Relaxed structures: La4Te7

One point defect at a time was put into La4Te7: Te vacancy (6-fold site); Te vacancy (5-fold site); La vacancy. The perfect cell has 33 atoms. Its lattice was held, and the atoms relaxed.

La4Te7 (Cmm2), relaxed in r2SCAN:
{"group": "Cmm2", "cell": {"a": 8.982, "b": 8.982, "c": 9.278}, "sites": [["La", "4d", 0.2461, 0, 0.2712], ["La", "4e", 0, 0.2461, 0.7288], ["Te", "2a", 0, 0, 0.0001], ["Te", "4c", 0.25, 0.25, 0], ["Te", "4d", 0.2466, 0.5, 0.6341], ["Te", "4e", 0, 0.2534, 0.3659]]}

A neutral Te vacancy (6-fold site) in La4Te7 (Cmm2), 33-atom cell, relaxed in r2SCAN:
{"group": "P2", "cell": {"a": 8.982, "b": 9.278, "c": 14.202, "beta": 108.43}, "sites": [["La", "2e", 0.0839, 0.2715, 0.6632], ["La", "2e", 0.0917, 0.741, 0.1682], ["La", "2e", 0.2428, 0.2872, 0.0048], ["La", "2e", 0.2471, 0.7239, 0.5029], ["La", "2e", 0.4135, 0.261, 0.3285], ["La", "2e", 0.4217, 0.7158, 0.8275], ["Te", "1a", 0, 0.0076, 0], ["Te", "1b", 0, 0.9973, 0.5], ["Te", "2e", 0.0811, 0.3737, 0.1691], ["Te", "2e", 0.0823, 0.632, 0.6685], ["Te", "2e", 0.1631, 0.9988, 0.3413], ["Te", "2e", 0.2496, 0.6475, 0.9946], ["Te", "2e", 0.2564, 0.361, 0.5011], ["Te", "2e", 0.3349, 0.9965, 0.675], ["Te", "2e", 0.3492, 0.0016, 0.1477], ["Te", "2e", 0.4125, 0.3572, 0.837], ["Te", "2e", 0.4153, 0.6289, 0.3363]]}

A neutral Te vacancy (6-fold site) in La4Te7 (Cmm2), 33-atom cell, relaxed in PBEsol (doubtful: it relaxed to a cell whose proportions differ from the given one's by over 8%):
{"group": "P2", "cell": {"a": 8.839, "b": 9.092, "c": 13.976, "beta": 108.43}, "sites": [["La", "2e", 0.083, 0.2722, 0.6639], ["La", "2e", 0.0901, 0.7383, 0.1683], ["La", "2e", 0.2435, 0.2868, 0.0043], ["La", "2e", 0.248, 0.7242, 0.5022], ["La", "2e", 0.4142, 0.2637, 0.3299], ["La", "2e", 0.4209, 0.715, 0.828], ["Te", "1a", 0, 0.007, 0], ["Te", "1b", 0, 0.9978, 0.5], ["Te", "2e", 0.0813, 0.3729, 0.1693], ["Te", "2e", 0.0822, 0.6334, 0.6683], ["Te", "2e", 0.1646, 0.9992, 0.3395], ["Te", "2e", 0.2495, 0.6475, 0.9952], ["Te", "2e", 0.2555, 0.3611, 0.501], ["Te", "2e", 0.334, 0.9968, 0.6735], ["Te", "2e", 0.3483, 0.0012, 0.1507], ["Te", "2e", 0.4127, 0.3559, 0.8364], ["Te", "2e", 0.4153, 0.6294, 0.3363]]}

A neutral Te vacancy (5-fold site) in La4Te7 (Cmm2), 33-atom cell, relaxed in r2SCAN:
32
Lattice="-6.3515 -6.3515 0 0 0 -9.278 6.3515 -12.703 0" pbc="T T T"
Te -3.15 -12.689 -9.251
Te 0.014 -9.501 -9.251
Te 3.127 -12.691 -9.23
Te -0.03 -12.648 -9.238
Te 0.055 -6.381 -9.238
Te 0.012 -3.224 -9.23
La -4.8 -4.8 -7.057
La -1.554 -14.266 -6.785
La 1.555 -11.15 -6.751
La -1.563 -7.906 -6.785
La 1.553 -4.797 -6.751
La -1.559 -1.559 -6.783
Te -1.615 -11.088 -5.87
Te 1.615 -7.966 -5.87
Te 1.606 -14.427 -5.84
Te 4.85 -11.109 -5.831
Te -4.758 -7.853 -5.831
Te -1.724 -4.745 -5.84
Te -1.608 -14.316 -3.398
Te 1.586 -11.05 -3.391
Te -1.613 -7.96 -3.398
Te 1.653 -4.766 -3.391
Te -1.646 -1.646 -3.366
La 1.528 -14.088 -2.468
La -1.555 -11.128 -2.472
La 1.575 -7.906 -2.472
La -1.385 -4.823 -2.468
La 4.642 -11.142 -2.447
La -4.79 -8.061 -2.447
Te 0.051 -15.875 -0.168
Te -3.173 -6.301 -0.168
Te -0.032 -0.032 -0.136

A neutral Te vacancy (5-fold site) in La4Te7 (Cmm2), 33-atom cell, relaxed in PBEsol (doubtful: it relaxed to a cell whose proportions differ from the given one's by over 8%):
32
Lattice="-6.2504 -6.2504 0 0 0 -9.0919 6.2504 -12.5008 0" pbc="T T T"
Te -3.124 -12.49 -9.073
Te -0.011 -12.481 -9.071
Te 3.11 -12.49 -9.069
Te 0.011 -9.375 -9.073
Te 0.02 -6.261 -9.071
Te 0.011 -3.14 -9.069
La -4.717 -4.717 -6.784
La -1.549 -14.053 -6.642
La 1.545 -10.973 -6.604
La -1.552 -7.799 -6.642
La 1.528 -4.705 -6.604
La -1.546 -1.546 -6.634
Te -1.587 -10.923 -5.762
Te 1.578 -7.838 -5.762
Te 1.578 -14.163 -5.738
Te 4.738 -10.93 -5.734
Te -4.68 -7.763 -5.734
Te -1.662 -4.673 -5.738
Te -1.579 -14.085 -3.322
Te 1.57 -10.896 -3.31
Te -1.584 -7.829 -3.322
Te 1.604 -4.68 -3.31
Te -1.597 -1.597 -3.305
La 1.535 -13.925 -2.456
La -1.424 -4.716 -2.456
La -1.541 -10.951 -2.443
La 4.616 -10.947 -2.442
La -4.696 -7.885 -2.442
La 1.55 -7.791 -2.443
Te 0.044 -15.631 -0.102
Te -3.13 -6.206 -0.102
Te -0.014 -0.014 -0.075

A neutral La vacancy in La4Te7 (Cmm2), 33-atom cell, relaxed in r2SCAN:
32
Lattice="-6.3515 -6.3515 0 0 0 -9.278 6.3515 -12.703 0" pbc="T T T"
Te -3.05 -12.725 -9.272
Te -0.022 -9.402 -9.272
Te -6.181 -6.181 -9.217
La -1.582 -1.582 -6.754
La -1.481 -14.373 -6.689
La 1.573 -11.145 -6.702
La -1.67 -7.833 -6.689
La 1.558 -4.778 -6.702
Te 1.604 -14.257 -5.865
Te -1.602 -11.099 -5.879
Te 4.698 -11.125 -5.909
Te -4.773 -8.005 -5.909
Te 1.603 -7.953 -5.879
Te -1.554 -4.747 -5.865
Te -1.609 -14.309 -3.391
Te 1.6 -11.072 -3.352
Te -1.606 -7.961 -3.391
Te 1.631 -4.751 -3.352
Te -4.731 -4.731 -3.403
Te -1.613 -1.613 -3.4
La 1.556 -14.308 -2.565
La 4.806 -11.157 -2.576
La -4.805 -7.897 -2.576
La -1.605 -4.796 -2.565
La -1.551 -11.111 -2.549
La 1.592 -7.903 -2.549
Te -0.024 -15.968 -0.041
Te -0.048 -12.736 -0.01
Te 3.142 -12.714 -0.026
Te -3.265 -6.375 -0.041
Te -0.033 -6.4 -0.01
Te -0.011 -3.209 -0.026

A neutral La vacancy in La4Te7 (Cmm2), 33-atom cell, relaxed in PBEsol (doubtful: it relaxed to a cell whose proportions differ from the given one's by over 8%):
32
Lattice="-6.2504 -6.2504 0 0 0 -9.0919 6.2504 -12.5008 0" pbc="T T T"
Te -3.042 -12.513 -9.081
Te -0.012 -9.293 -9.081
Te -6.123 -6.123 -9.033
La -1.481 -14.131 -6.573
La 1.561 -10.968 -6.578
La -1.631 -7.731 -6.573
La 1.533 -4.689 -6.578
La -1.565 -1.565 -6.616
Te 1.571 -14.048 -5.756
Te 4.657 -10.95 -5.8
Te -1.573 -10.929 -5.766
Te -4.7 -7.843 -5.8
Te 1.572 -7.824 -5.766
Te -1.547 -4.679 -5.756
Te -1.584 -14.074 -3.316
Te 1.574 -10.907 -3.289
Te -1.573 -7.835 -3.316
Te -4.663 -4.663 -3.348
Te 1.593 -4.676 -3.289
Te -1.585 -1.585 -3.328
La 1.535 -14.083 -2.504
La 4.729 -10.97 -2.514
La -1.538 -10.936 -2.483
La -4.72 -7.772 -2.514
La 1.565 -7.788 -2.483
La -1.582 -4.716 -2.504
Te -0.016 -15.684 -0.031
Te -0.027 -12.529 -0.006
Te 3.112 -12.506 -0.024
Te -3.183 -6.267 -0.031
Te -0.028 -6.277 -0.006
Te -0.005 -3.138 -0.024
